Relaxed structures from a DFT study of Ru on C's site in SiC (P63mc)

They can include metastable forms and reference structures, such as a clean host or a free molecule. Learned potentials proposed many of the starting structures, and made any amorphous part.

A periodic cell (C47RuSi48, charge +1, atomic moments summing to 0.9 μB), relaxed in r2SCAN:
96
Lattice="0 0 10.0772 9.2335 5.3309 0 0 10.6619 0" pbc="T T T"
Si 1.525 8 0
Si 9.213 10.668 0.001
Ru 0.77 11.014 1.509
C 1.535 2.643 1.878
C 4.622 2.674 1.879
C 3.091 5.304 1.881
C 6.19 5.36 1.86
C 1.565 7.923 1.901
C 4.603 8 1.887
C 7.631 8.065 1.885
C 3.09 10.658 1.905
C 6.148 10.698 1.882
C 9.227 10.657 1.888
C 7.736 13.359 1.867
Si 7.842 4.541 2.438
Si 1.537 4.447 2.524
Si 4.651 4.439 2.508
Si 0.002 7.095 2.523
Si 3.103 7.058 2.525
Si 6.136 7.124 2.513
Si 4.638 9.78 2.53
Si 7.666 9.821 2.522
Si 6.167 12.482 2.512
Si 3.1 12.448 2.554
Si 9.112 7.302 2.657
Si 1.727 9.547 2.758
C 3.069 1.775 4.433
C 1.54 4.448 4.411
C 4.622 4.441 4.395
C 7.726 4.467 4.375
C 0.005 7.109 4.416
C 3.085 7.097 4.417
C 6.15 7.119 4.405
C 4.626 9.78 4.42
C 7.687 9.794 4.411
C 6.156 12.456 4.4
C 9.208 7.157 4.486
C 1.582 9.724 4.553
Si 0.005 0.008 5.033
Si 4.621 2.674 5.037
Si 3.087 5.324 5.035
Si 6.161 5.333 4.997
Si 4.617 7.999 5.041
Si 6.157 10.683 5.038
Si 9.229 10.667 5.04
Si 7.697 13.344 5.006
Si 1.54 2.686 5.058
Si 1.552 7.945 5.094
Si 7.658 8.034 5.061
Si 3.107 10.664 5.082
C 1.528 2.676 6.935
C 4.606 2.669 6.922
C 3.064 5.326 6.922
C 6.129 5.327 6.88
C 9.212 5.336 6.926
C 4.603 8.002 6.926
C 7.663 8.027 6.921
C 6.14 10.674 6.924
C 9.223 10.663 6.927
C 7.676 13.329 6.894
C 1.537 7.968 6.951
C 3.078 10.665 6.953
Si 1.533 0.898 7.527
Si 6.145 3.56 7.537
Si 4.599 6.22 7.542
Si 7.63 6.247 7.477
Si 7.681 11.554 7.547
Si 9.218 14.183 7.501
Si 3.074 3.558 7.557
Si 1.529 6.203 7.574
Si 3.067 8.879 7.563
Si 6.131 8.902 7.563
Si 9.213 8.892 7.554
Si 4.613 11.563 7.565
C 7.573 6.266 9.34
C 1.522 0.898 9.424
C 3.067 3.558 9.448
C 6.142 3.56 9.438
C 4.583 6.224 9.44
C 9.209 8.89 9.449
C 7.677 11.55 9.444
C 9.202 14.17 9.383
C 1.521 6.217 9.465
C 3.061 8.879 9.455
C 6.129 8.9 9.455
C 4.604 11.561 9.455
Si 9.06 5.311 9.699
Si 1.517 2.695 10.046
Si 4.604 2.673 10.073
Si 3.061 5.331 10.073
Si 6.111 5.339 10.054
Si 4.601 7.995 10.076
Si 7.668 8.011 10.065
Si 3.086 10.643 10.054
Si 6.14 10.671 10.075
Si 7.672 13.319 10.063

A periodic cell (C47RuSi48, charge +3, atomic moments summing to 0.9 μB), relaxed in r2SCAN:
96
Lattice="0 0 10.0772 9.2335 5.3309 0 0 10.6619 0" pbc="T T T"
Si 1.526 2.684 0.034
Si 3.071 5.32 0.02
Si 1.544 7.976 0.027
Si 4.606 7.982 0.026
Si 3.077 10.633 0.033
Si 6.14 10.642 0.024
Si 9.231 10.658 0.023
Si 4.6 13.303 0.021
Si 7.658 13.296 0.03
Ru 8.703 5.601 1.237
C 1.576 2.691 1.925
C 0.014 5.309 1.908
C 3.112 5.337 1.905
C 6.263 5.342 1.876
C 7.707 7.947 1.896
C 1.509 7.991 1.908
C 4.614 7.979 1.91
C 6.14 10.613 1.907
C 3.046 10.661 1.91
C 7.673 13.245 1.925
C 4.627 13.303 1.909
Si 4.618 4.398 2.546
Si 3.076 7.111 2.545
Si 4.595 9.745 2.546
Si 1.468 9.786 2.529
Si 7.704 9.772 2.544
Si 1.567 4.461 2.555
Si 6.149 7.109 2.561
Si 3.086 12.431 2.553
Si 6.132 12.374 2.554
Si 9.231 12.398 2.55
Si 0.071 1.925 2.677
Si 7.609 14.915 2.694
C 1.54 4.437 4.439
C 4.617 4.426 4.427
C 3.072 7.097 4.429
C 6.151 7.09 4.444
C 1.515 9.766 4.444
C 4.603 9.752 4.433
C 7.689 9.756 4.43
C 3.074 12.427 4.44
C 6.14 12.408 4.438
C 9.224 12.416 4.439
C 0.004 1.779 4.515
C 7.677 15.063 4.522
Si 1.534 7.969 5.04
Si 3.078 10.649 5.042
Si 1.567 2.679 5.077
Si 3.076 5.326 5.057
Si 6.125 5.321 5.07
Si 4.602 7.984 5.063
Si 7.672 8 5.07
Si 0 10.642 5.064
Si 6.141 10.636 5.06
Si 9.231 10.643 5.064
Si 4.614 13.306 5.064
Si 7.677 13.259 5.079
C 1.547 2.684 6.95
C 3.076 5.315 6.944
C 1.548 7.961 6.929
C 4.604 7.981 6.949
C 3.09 10.641 6.935
C 6.146 10.638 6.946
C 4.609 13.311 6.95
C 7.661 13.274 6.946
C 6.128 5.308 6.951
C 7.681 8.001 6.951
C 9.226 10.643 6.95
C 0.001 10.636 7.064
Si 7.602 6.253 7.508
Si 1.642 11.606 7.514
Si 9.219 14.054 7.511
Si 3.092 3.556 7.591
Si 1.54 6.185 7.579
Si 4.59 6.214 7.581
Si 3.073 8.865 7.58
Si 6.128 8.879 7.583
Si 9.232 8.883 7.582
Si 4.626 11.536 7.58
Si 7.679 11.503 7.592
Si 6.139 14.185 7.58
Si 0.037 10.608 9.111
C 7.652 6.228 9.432
C 9.211 14.141 9.435
C 1.556 0.904 9.464
C 3.071 3.543 9.483
C 1.535 6.208 9.474
C 4.602 6.21 9.471
C 3.065 8.872 9.475
C 6.138 8.872 9.472
C 9.23 8.88 9.472
C 4.602 11.531 9.475
C 7.681 11.528 9.485
C 6.142 14.192 9.47
Si 6.109 5.294 10.055
Si 7.686 8.031 10.069

A periodic cell (C91RuSi92, charge +3, atomic moments summing to 0.9 μB), relaxed in r2SCAN:
184
Lattice="1.5389 7.9964 10.0772 10.7724 7.9964 0 -9.2335 10.6619 0" pbc="T T T"
Si 1.536 2.704 0.009
Si -3.082 5.342 0.001
Si 3.081 5.343 0.004
Si 6.144 5.32 0.001
Si 0.004 5.353 0.004
Si -4.618 7.995 0.008
Si -1.54 7.998 0.01
Si 1.541 8.001 0.006
Si 4.61 7.996 -0.001
Si -6.149 10.652 0.015
Si -3.082 10.658 0.013
Si 0 10.658 0.014
Si 3.076 10.66 0.01
Si 6.15 10.667 0.004
Si -4.618 13.328 0.011
Si -1.547 13.315 0.011
Si 1.537 13.321 0.01
Si 4.618 13.327 0.009
Si -0.032 15.975 0.009
Si 3.088 15.986 0.011
Ru 1.015 18.956 1.208
C 1.583 2.713 1.901
C 0.014 5.339 1.898
C 3.099 5.351 1.897
C -4.628 7.995 1.893
C -1.538 7.994 1.901
C 1.553 7.998 1.9
C 4.65 8.002 1.893
C 7.781 8.016 1.86
C 9.253 10.622 1.868
C -6.192 10.678 1.89
C -3.096 10.655 1.898
C -0.001 10.653 1.904
C 3.083 10.657 1.901
C 6.168 10.662 1.893
C -4.609 13.329 1.896
C -1.545 13.301 1.896
C 1.539 13.315 1.894
C 4.614 13.333 1.894
C 7.699 13.317 1.888
C -0.018 15.928 1.901
C -3.065 15.983 1.891
C 3.043 16.007 1.887
Si -1.524 4.469 2.523
Si 1.568 4.486 2.534
Si -3.081 7.109 2.524
Si 0.008 7.12 2.528
Si 3.094 7.118 2.528
Si 6.163 7.078 2.526
Si -4.636 9.768 2.531
Si -1.548 9.772 2.525
Si 1.542 9.77 2.528
Si 4.628 9.78 2.524
Si 7.695 9.785 2.545
Si -3.082 12.425 2.53
Si 0 12.428 2.526
Si 3.08 12.436 2.522
Si 6.153 12.443 2.527
Si -6.136 12.451 2.537
Si -4.61 15.102 2.526
Si -1.559 15.053 2.539
Si 1.537 15.075 2.535
Si 4.606 15.112 2.528
Si 3.013 17.801 2.513
Si 10.856 9.943 2.656
Si -0.088 17.601 2.665
C 1.547 4.447 4.423
C 0.005 7.109 4.44
C 3.085 7.111 4.438
C -4.63 9.775 4.419
C -1.545 9.774 4.42
C 1.541 9.768 4.442
C 4.622 9.777 4.417
C 7.7 9.77 4.427
C -6.155 12.444 4.426
C -3.079 12.435 4.422
C 0 12.441 4.419
C 3.076 12.445 4.414
C 6.152 12.441 4.418
C 9.228 12.433 4.407
C -4.607 15.102 4.417
C -1.54 15.095 4.427
C 1.533 15.102 4.425
C 4.606 15.111 4.417
C 7.686 15.103 4.415
C -3.063 17.768 4.41
C 3.054 17.782 4.409
C -0.014 17.747 4.483
C 1.548 20.459 4.477
Si -0.006 5.319 5.023
Si -1.555 7.998 5.022
Si 1.546 7.995 5.031
Si 4.633 8.004 5.023
Si -3.089 10.662 5.04
Si -0.009 10.671 5.024
Si 3.086 10.678 5.021
Si 6.154 10.67 5.047
Si -4.61 13.323 5.048
Si -1.543 13.319 5.048
Si 1.539 13.326 5.045
Si 4.612 13.335 5.04
Si 7.684 13.329 5.037
Si -6.139 15.984 5.03
Si -3.072 15.985 5.049
Si 3.068 15.997 5.043
Si 6.144 15.996 5.04
Si 4.608 18.661 5.043
Si 9.221 10.671 5.069
Si -0.003 15.959 5.085
Si -1.548 18.664 5.073
Si 1.539 18.658 5.066
Si 3.104 21.337 5.08
C -3.083 10.662 6.93
C -0.004 10.685 6.919
C 3.086 10.697 6.911
C 6.156 10.665 6.935
C -4.612 13.323 6.935
C -1.54 13.331 6.935
C 1.539 13.334 6.933
C 4.617 13.338 6.93
C 7.69 13.325 6.925
C 10.744 13.299 6.907
C -6.134 15.971 6.917
C -3.077 15.995 6.934
C 3.073 16 6.931
C 6.148 15.994 6.928
C 9.21 15.984 6.917
C -4.587 18.654 6.916
C -1.539 18.657 6.947
C 1.535 18.659 6.943
C 4.611 18.658 6.931
C -0.009 21.319 6.944
C -0.002 15.986 6.955
C 3.082 21.324 6.953
C 1.548 7.988 7.051
Si -0.091 8.937 7.476
Si 3.19 8.961 7.483
Si -7.703 16.737 7.483
Si -1.559 11.566 7.556
Si 1.542 11.572 7.553
Si 4.632 11.576 7.564
Si 7.69 11.552 7.57
Si -3.079 14.216 7.566
Si -0.001 14.213 7.574
Si 3.079 14.226 7.562
Si 6.153 14.222 7.559
Si 9.218 14.203 7.55
Si -4.607 16.877 7.565
Si -1.539 16.878 7.577
Si 1.539 16.88 7.576
Si 4.611 16.884 7.564
Si 7.669 16.889 7.554
Si -0.001 19.542 7.579
Si 3.078 19.54 7.575
Si 6.15 19.544 7.565
Si -3.059 19.556 7.574
Si 1.529 22.187 7.573
Si 4.629 22.19 7.576
Si 1.581 7.964 9.08
C 3.104 8.921 9.428
C 1.542 11.564 9.45
C 9.227 14.208 9.446
C 10.732 16.908 9.401
C 3.06 24.823 9.413
C -1.547 11.559 9.451
C 4.616 11.558 9.46
C -3.082 14.22 9.459
C 0 14.216 9.465
C 3.082 14.222 9.459
C 6.159 14.218 9.455
C -4.627 16.886 9.457
C -1.544 16.88 9.467
C 1.539 16.88 9.467
C 4.617 16.882 9.46
C 7.686 16.885 9.451
C -3.088 19.547 9.464
C -0.004 19.54 9.468
C 3.076 19.544 9.466
C 6.153 19.547 9.461
C -1.542 22.208 9.461
C 1.532 22.207 9.464
C 4.615 22.215 9.464
Si -0.003 10.715 10.042
Si 9.193 15.972 10.036

A periodic cell (C47RuSi48, charge +3, net moment 1 μB), relaxed in HSE06:
96
Lattice="0 0 10.0772 9.2335 5.3309 0 0 10.6619 0" pbc="T T T"
Si 1.535 2.697 0.023
Si 0.006 5.343 0.013
Si 3.078 5.338 0.013
Si 1.554 7.997 0.023
Si 4.618 7.996 0.016
Si 3.086 10.649 0.022
Si 6.151 10.658 0.014
Si 4.609 13.317 0.013
Si 7.665 13.316 0.024
Ru 8.704 5.632 1.208
C 1.587 2.701 1.918
C 0.023 5.318 1.899
C 6.245 5.34 1.878
C 3.116 5.351 1.898
C 7.731 7.915 1.879
C 1.517 8.011 1.903
C 4.626 7.99 1.9
C 6.157 10.615 1.898
C 3.054 10.673 1.902
C 4.638 13.314 1.901
C 7.685 13.265 1.918
Si 4.63 4.417 2.532
Si 1.578 4.476 2.543
Si 0.007 7.082 2.542
Si 3.084 7.124 2.536
Si 1.481 9.805 2.524
Si 4.605 9.756 2.535
Si 7.721 9.772 2.531
Si 3.102 12.443 2.543
Si 6.145 12.384 2.544
Si 6.154 7.108 2.551
Si 0.098 1.925 2.678
Si 7.614 14.943 2.678
C 4.627 4.438 4.417
C 1.551 4.451 4.428
C 0.002 7.099 4.431
C 3.083 7.11 4.422
C 6.164 7.102 4.435
C 1.524 9.781 4.434
C 4.617 9.766 4.422
C 7.702 9.765 4.417
C 3.086 12.44 4.431
C 6.153 12.423 4.429
C 0.017 1.788 4.51
C 7.693 15.082 4.51
Si 3.088 5.338 5.048
Si 1.545 7.984 5.031
Si 6.154 10.649 5.048
Si 3.092 10.662 5.03
Si 1.58 2.694 5.067
Si 0.009 5.325 5.053
Si 6.135 5.332 5.06
Si 4.615 7.997 5.051
Si 7.683 8.012 5.06
Si 0.013 10.654 5.072
Si 4.626 13.322 5.054
Si 7.69 13.276 5.068
C 1.559 2.702 6.938
C 0.004 5.328 6.941
C 3.087 5.331 6.936
C 6.137 5.322 6.941
C 1.558 7.977 6.922
C 4.617 7.996 6.938
C 7.693 8.016 6.941
C 3.106 10.654 6.921
C 6.16 10.653 6.936
C 4.621 13.325 6.941
C 7.673 13.292 6.939
C 0.013 10.654 7.071
Si 1.666 0.965 7.503
Si 7.606 6.27 7.5
Si 9.23 14.071 7.505
Si 0.01 3.567 7.572
Si 3.104 3.573 7.583
Si 1.55 6.201 7.571
Si 4.6 6.229 7.573
Si 3.086 8.881 7.572
Si 6.14 8.894 7.574
Si 4.639 11.55 7.571
Si 7.692 11.519 7.583
Si 6.149 14.201 7.572
Si 0.048 10.637 9.085
C 1.569 0.922 9.444
C 7.664 6.239 9.426
C 9.219 14.178 9.448
C 0.006 3.564 9.463
C 3.079 3.559 9.476
C 1.542 6.229 9.466
C 4.613 6.224 9.464
C 3.076 8.887 9.466
C 6.152 8.887 9.464
C 4.612 11.545 9.467
C 7.692 11.548 9.476
C 6.15 14.207 9.462
Si 6.118 5.307 10.052
Si 7.697 8.041 10.053

A periodic cell (C47RuSi48, charge +2, net moment 2 μB), relaxed in HSE06:
96
Lattice="0 0 10.0772 9.2335 5.3309 0 0 10.6619 0" pbc="T T T"
Si 0.017 5.331 0.005
Si 3.091 5.331 0.002
Si 4.624 7.992 0.004
Si 6.164 10.65 0.002
Si 4.625 13.313 0.005
Ru 8.521 5.746 1.526
C 1.606 2.73 1.894
C 0.012 5.32 1.895
C 6.184 5.33 1.893
C 3.103 5.367 1.888
C 1.508 8.016 1.878
C 4.616 7.995 1.891
C 7.708 7.969 1.892
C 6.14 10.615 1.889
C 3.047 10.676 1.88
C 7.67 13.236 1.893
C 4.631 13.322 1.896
Si 4.607 4.432 2.536
Si 1.581 4.5 2.53
Si 0.005 7.087 2.53
Si 3.07 7.139 2.521
Si 1.438 9.83 2.475
Si 4.588 9.761 2.521
Si 7.697 9.783 2.535
Si 3.097 12.442 2.532
Si 6.127 12.372 2.53
Si 6.134 7.118 2.561
Si 0.116 2.079 2.718
Si 7.492 14.854 2.714
C 3.083 1.78 4.42
C 4.618 4.441 4.422
C 1.55 4.453 4.418
C -0.001 7.101 4.419
C 3.081 7.113 4.408
C 6.165 7.101 4.44
C 1.517 9.785 4.389
C 4.613 9.766 4.408
C 7.695 9.771 4.422
C 6.15 12.422 4.419
C 0.019 1.818 4.516
C 7.667 15.065 4.513
Si 0.007 5.328 5.048
Si 3.084 5.343 5.046
Si 1.543 7.999 5.015
Si 4.613 7.998 5.045
Si 6.148 10.649 5.046
Si 0.007 10.657 5.042
Si 3.078 10.656 5.015
Si 4.622 13.322 5.05
Si 1.585 2.699 5.082
Si 6.133 5.331 5.08
Si 7.682 8.015 5.081
Si 7.689 13.27 5.081
C 1.566 2.687 6.942
C 0.011 5.323 6.933
C 3.094 5.33 6.932
C 1.561 7.983 6.9
C 4.625 7.992 6.93
C 3.101 10.649 6.9
C 6.164 10.648 6.932
C 0.017 10.652 6.946
C 4.628 13.322 6.934
C 7.69 13.293 6.941
C 6.159 5.325 6.956
C 7.702 7.996 6.957
Si 7.694 6.22 7.532
Si 0.014 8.822 7.492
Si 3.088 8.88 7.55
Si 1.602 11.571 7.492
Si 0.018 3.557 7.565
Si 3.106 3.562 7.574
Si 1.554 6.211 7.554
Si 4.619 6.224 7.568
Si 6.154 8.881 7.568
Si 4.633 11.542 7.555
Si 7.702 11.523 7.573
Si 6.163 14.2 7.565
C 0.019 8.802 9.384
C 3.088 8.88 9.449
C 1.623 11.577 9.384
C 0.019 3.553 9.459
C 3.098 3.555 9.466
C 1.556 6.208 9.452
C 4.628 6.219 9.459
C 7.706 6.214 9.459
C 6.162 8.877 9.459
C 4.638 11.542 9.453
C 7.705 11.534 9.466
C 6.167 14.201 9.458
Si 0.118 10.595 9.604
Si 1.556 2.678 10.072
Si 6.136 5.302 10.055
Si 1.564 7.974 10.072
Si 7.709 8.027 10.054
Si 3.111 10.652 10.073
Si 7.691 13.306 10.072

A periodic cell (C47RuSi48, charge +1, net moment 1 μB), relaxed in HSE06:
96
Lattice="0 0 10.0772 9.2335 5.3309 0 0 10.6619 0" pbc="T T T"
Si 1.54 2.697 0.035
Si 4.618 2.68 0.03
Si 3.081 5.347 0.032
Si 6.147 5.338 0.038
Si 0.007 5.354 0.032
Si 1.569 8.008 0.043
Si 4.629 8.013 0.032
Si 7.704 8.028 0.038
Si 3.095 10.667 0.037
Si 6.166 10.682 0.031
Si 7.689 13.352 0.033
Ru 9.224 15.828 1.323
C 1.551 2.686 1.918
C 4.624 2.68 1.915
C 0.003 5.347 1.914
C 3.069 5.335 1.913
C 6.087 5.358 1.926
C 1.577 7.96 1.929
C 4.623 8.015 1.915
C 7.684 8.028 1.921
C 3.14 10.679 1.922
C 6.176 10.681 1.913
C 7.708 13.342 1.924
Si 3.087 1.789 2.544
Si 4.581 4.449 2.547
Si 1.536 4.462 2.54
Si 3.104 7.094 2.548
Si 6.149 7.132 2.546
Si 4.656 9.787 2.544
Si 7.701 9.798 2.542
Si 6.152 12.449 2.546
Si 7.562 4.453 2.622
Si 0.016 7.119 2.553
Si 9.228 7.114 2.557
Si 1.648 9.742 2.581
C 3.082 1.79 4.439
C 1.539 4.463 4.434
C 4.607 4.451 4.438
C 0.005 7.127 4.446
C 3.094 7.115 4.44
C 6.16 7.123 4.441
C 4.633 9.784 4.436
C 7.702 9.796 4.435
C 6.155 12.451 4.437
C 0.004 1.793 4.467
C 7.674 4.455 4.497
C 1.559 9.781 4.479
Si 0.007 0.015 5.048
Si 1.549 2.694 5.045
Si 7.694 8.026 5.046
Si 4.619 2.679 5.063
Si 0.005 5.348 5.062
Si 3.078 5.344 5.063
Si 6.127 5.351 5.064
Si 1.558 7.995 5.055
Si 4.625 8.012 5.064
Si 3.107 10.677 5.054
Si 6.165 10.676 5.061
Si 7.69 13.326 5.061
C 1.554 2.712 6.93
C 6.123 5.343 6.94
C 1.565 7.993 6.94
C 7.691 8.043 6.93
C 3.117 10.673 6.936
C 7.684 13.326 6.945
C 4.624 2.683 6.954
C 0.005 5.347 6.953
C 3.08 5.348 6.952
C 4.622 8.015 6.955
C 6.164 10.681 6.951
C 0.004 0.021 7.077
Si 1.659 0.971 7.517
Si 7.584 6.302 7.517
Si 0.012 8.788 7.528
Si 0.006 3.577 7.584
Si 3.096 3.583 7.589
Si 6.155 3.569 7.588
Si 1.548 6.22 7.592
Si 4.6 6.244 7.595
Si 3.092 8.9 7.587
Si 6.151 8.916 7.589
Si 4.643 11.573 7.591
Si 7.699 11.552 7.593
Si 0.002 0.047 9.146
C 1.595 0.936 9.426
C 7.646 6.268 9.423
C 0.019 8.867 9.441
C 0.006 3.572 9.477
C 3.084 3.572 9.48
C 6.161 3.574 9.48
C 1.547 6.238 9.481
C 4.619 6.237 9.484
C 3.088 8.903 9.479
C 6.165 8.908 9.481
C 4.626 11.566 9.482
C 7.703 11.576 9.484

A periodic cell (C47RuSi48), relaxed in HSE06:
96
Lattice="0 0 10.0772 9.2335 5.3309 0 0 10.6619 0" pbc="T T T"
Si 1.539 2.675 0.004
Si 4.614 2.665 0.009
Si -0.001 5.334 0.009
Si 3.076 5.333 0.005
Si 6.147 5.328 0.003
Si 1.544 7.993 0.003
Si 4.618 7.996 0.009
Si 7.694 8.005 0.002
Si 3.085 10.659 0.004
Si 6.155 10.661 0.005
Si 7.686 13.323 0.003
Ru 9.231 5.331 1.789
C 1.575 2.727 1.893
C 4.609 2.662 1.897
C -0.001 5.34 1.897
C 3.073 5.334 1.888
C 6.084 5.332 1.891
C 1.57 7.937 1.89
C 4.623 7.993 1.897
C 7.657 8.055 1.89
C 3.147 10.664 1.893
C 6.154 10.657 1.888
C 7.659 13.266 1.892
Si 3.072 1.775 2.532
Si 4.577 4.434 2.523
Si 1.548 4.481 2.523
Si 3.102 7.08 2.523
Si 6.157 7.105 2.529
Si 4.654 9.764 2.522
Si 7.682 9.81 2.523
Si 6.126 12.41 2.523
Si 9.23 12.444 2.53
Si 0 2.001 2.604
Si 7.499 4.331 2.603
Si 1.732 9.663 2.605
C 3.07 1.774 4.426
C 4.601 4.437 4.418
C 1.539 4.457 4.417
C 3.088 7.1 4.417
C 6.16 7.105 4.424
C 4.628 9.768 4.417
C 7.691 9.788 4.417
C 6.142 12.43 4.418
C 9.232 12.446 4.425
C -0.001 1.824 4.47
C 7.651 4.418 4.468
C 1.578 9.751 4.47
Si 4.611 2.663 5.045
Si -0.001 5.337 5.044
Si 3.077 5.332 5.049
Si 9.232 5.331 4.996
Si 4.621 7.994 5.043
Si 6.155 10.662 5.049
Si 1.548 2.689 5.055
Si 6.13 5.329 5.054
Si 1.552 7.978 5.054
Si 7.684 8.019 5.054
Si 3.101 10.66 5.054
Si 7.679 13.308 5.054
C -0.001 0 6.915
C 1.546 2.684 6.928
C 4.616 2.666 6.933
C -0.001 5.331 6.933
C 3.077 5.332 6.935
C 6.135 5.33 6.928
C 1.549 7.981 6.928
C 4.615 7.997 6.932
C 7.686 8.014 6.928
C 3.097 10.66 6.928
C 6.155 10.662 6.935
C 7.683 13.312 6.929
Si 1.567 0.906 7.511
Si 7.666 6.236 7.51
Si 0 8.853 7.51
Si 0 3.557 7.563
Si 3.085 3.56 7.57
Si 6.154 3.554 7.563
Si 1.539 6.212 7.569
Si 4.609 6.224 7.569
Si 3.08 8.885 7.563
Si 6.149 8.89 7.569
Si 7.694 11.543 7.57
Si 4.624 11.555 7.57
C 1.586 0.917 9.394
C 7.648 6.247 9.393
C -0.001 8.833 9.393
C 0 3.556 9.459
C 3.082 3.559 9.46
C 6.155 3.555 9.458
C 1.539 6.216 9.459
C 4.611 6.223 9.459
C 3.078 8.886 9.459
C 6.151 8.889 9.458
C 7.694 11.546 9.459
C 4.623 11.553 9.46
Si -0.001 0.001 9.716

A periodic cell (C47RuSi48, charge -2), relaxed in HSE06:
96
Lattice="0 0 10.0772 9.2335 5.3309 0 0 10.6619 0" pbc="T T T"
Si 1.548 2.667 0.003
Si 0.011 5.341 0.005
Si 3.091 5.335 0.007
Si 1.55 8 0
Si 4.63 8.002 0.005
Si 3.083 10.669 0.003
Si 6.164 10.673 0.007
C 4.549 2.626 1.838
C 6.119 5.411 1.829
C 7.745 13.254 1.829
C 1.535 2.69 1.886
C 0.019 5.339 1.89
C 3.089 5.32 1.887
C 1.603 7.949 1.881
C 4.635 8.008 1.889
C 7.685 8.075 1.88
C 3.095 10.646 1.886
C 6.148 10.678 1.887
Ru 8.728 5.041 2.101
Si 3.047 1.759 2.495
Si 4.631 4.392 2.52
Si 1.55 4.45 2.508
Si 0.037 7.125 2.501
Si 3.116 7.084 2.507
Si 6.189 7.131 2.501
Si 9.221 7.146 2.527
Si 1.564 9.745 2.527
Si 4.628 9.779 2.507
Si 7.693 9.819 2.507
Si 6.119 12.476 2.52
Si 6.919 3.995 2.822
C 0.024 1.839 4.445
C 3.086 1.782 4.405
C 1.553 4.459 4.409
C 4.607 4.459 4.426
C 0.025 7.123 4.409
C 3.106 7.108 4.406
C 6.181 7.122 4.408
C 1.604 9.763 4.446
C 4.638 9.777 4.409
C 7.708 9.798 4.406
C 6.165 12.422 4.427
C 7.697 4.444 4.47
Si 0.039 0.023 4.965
Si 1.557 2.688 5.041
Si 4.63 2.673 5.029
Si 0.017 5.345 5.026
Si 3.082 5.345 5.041
Si 1.575 8.003 5.031
Si 4.637 8.004 5.026
Si 7.719 8.024 5.031
Si 3.106 10.666 5.041
Si 6.17 10.658 5.041
Si 6.151 5.356 5.065
Si 7.713 13.31 5.065
C 0.016 0.01 6.888
C 1.56 2.68 6.926
C 4.63 2.673 6.924
C 0.014 5.339 6.919
C 3.084 5.342 6.929
C 6.156 5.345 6.934
C 1.564 7.994 6.913
C 4.631 8.005 6.919
C 7.705 8.02 6.913
C 3.1 10.673 6.926
C 6.168 10.662 6.928
C 7.707 13.321 6.934
Si 1.553 0.897 7.547
Si 7.713 6.238 7.526
Si 0.025 8.891 7.527
Si 0.015 3.562 7.555
Si 3.091 3.566 7.559
Si 6.17 3.562 7.56
Si 1.551 6.227 7.563
Si 4.62 6.233 7.564
Si 3.092 8.894 7.555
Si 6.168 8.891 7.562
Si 7.708 11.546 7.564
Si 4.634 11.556 7.559
C 1.56 0.901 9.43
C 0.013 3.565 9.447
C 3.086 3.566 9.441
C 1.552 6.22 9.45
C 4.622 6.23 9.444
C 7.696 6.255 9.387
C 0.031 8.87 9.388
C 3.093 8.891 9.447
C 6.163 8.897 9.449
C 7.705 11.55 9.444
C 4.63 11.552 9.441
C 6.169 3.561 9.451
Si 0.003 0.002 10.048
Si 4.611 2.663 10.065
Si 6.186 5.354 10.058
Si 7.703 8.005 10.076
Si 7.73 13.342 10.059

A periodic cell (C47RuSi48, charge -1, net moment 1 μB), relaxed in HSE06:
96
Lattice="0 0 10.0772 9.2335 5.3309 0 0 10.6619 0" pbc="T T T"
Si 1.546 2.667 -0.001
Si 0.008 5.337 0.003
Si 4.625 8.002 0.003
Si 3.082 10.668 -0.001
C 6.09 5.377 1.849
C 7.702 13.247 1.85
C 1.553 2.697 1.885
C 4.595 2.653 1.871
C 0.006 5.34 1.89
C 3.063 5.332 1.88
C 1.585 7.953 1.881
C 4.629 7.998 1.89
C 7.679 8.057 1.88
C 6.147 10.649 1.88
C 3.11 10.659 1.885
Ru 8.793 5.077 2.073
Si 0.002 1.842 2.537
Si 3.061 1.768 2.511
Si 4.569 4.432 2.511
Si 1.537 4.455 2.512
Si 0.025 7.122 2.516
Si 3.101 7.092 2.511
Si 6.18 7.124 2.516
Si 1.595 9.743 2.537
Si 4.625 9.767 2.512
Si 7.692 9.802 2.511
Si 6.122 12.402 2.512
Si 7.007 4.046 2.786
C 0.021 1.836 4.448
C 3.085 1.782 4.412
C 1.551 4.459 4.41
C 4.614 4.453 4.414
C 0.018 7.122 4.415
C 3.101 7.107 4.408
C 6.177 7.117 4.415
C 1.6 9.762 4.448
C 4.637 9.776 4.41
C 7.704 9.795 4.408
C 6.163 12.432 4.414
C 7.681 4.435 4.47
Si 0.037 0.021 4.972
Si 1.555 2.688 5.046
Si 4.624 2.67 5.034
Si 0.013 5.342 5.032
Si 3.081 5.343 5.041
Si 1.571 8.001 5.038
Si 4.633 8.002 5.032
Si 7.714 8.022 5.038
Si 3.106 10.665 5.046
Si 6.168 10.659 5.042
Si 6.145 5.356 5.071
Si 7.71 13.306 5.071
C 0.01 0.006 6.89
C 1.557 2.68 6.928
C 4.628 2.672 6.924
C 0.01 5.337 6.922
C 3.085 5.338 6.928
C 6.152 5.341 6.935
C 1.559 7.993 6.917
C 4.627 8.003 6.922
C 7.701 8.016 6.917
C 3.099 10.67 6.928
C 6.165 10.665 6.928
C 7.701 13.319 6.935
Si 1.553 0.897 7.539
Si 7.705 6.236 7.528
Si 0.019 8.886 7.528
Si 0.012 3.56 7.556
Si 3.09 3.562 7.561
Si 6.166 3.56 7.559
Si 1.547 6.224 7.56
Si 4.617 6.232 7.564
Si 3.089 8.892 7.557
Si 6.164 8.89 7.56
Si 7.705 11.545 7.564
Si 4.63 11.557 7.561
C 1.564 0.903 9.421
C 3.088 3.563 9.449
C 1.547 6.22 9.448
C 4.619 6.228 9.448
C 7.687 6.248 9.395
C 0.021 8.864 9.395
C 6.16 8.893 9.447
C 7.702 11.549 9.449
C 4.629 11.556 9.449
C 0.01 3.561 9.45
C 6.165 3.56 9.451
C 3.089 8.89 9.45
Si 0.01 0.006 10.014
Si 4.618 2.667 10.071
Si 3.083 5.337 10.074
Si 6.176 5.344 10.056
Si 1.546 7.999 10.074
Si 7.7 8.002 10.074
Si 6.162 10.664 10.074
Si 7.716 13.339 10.056
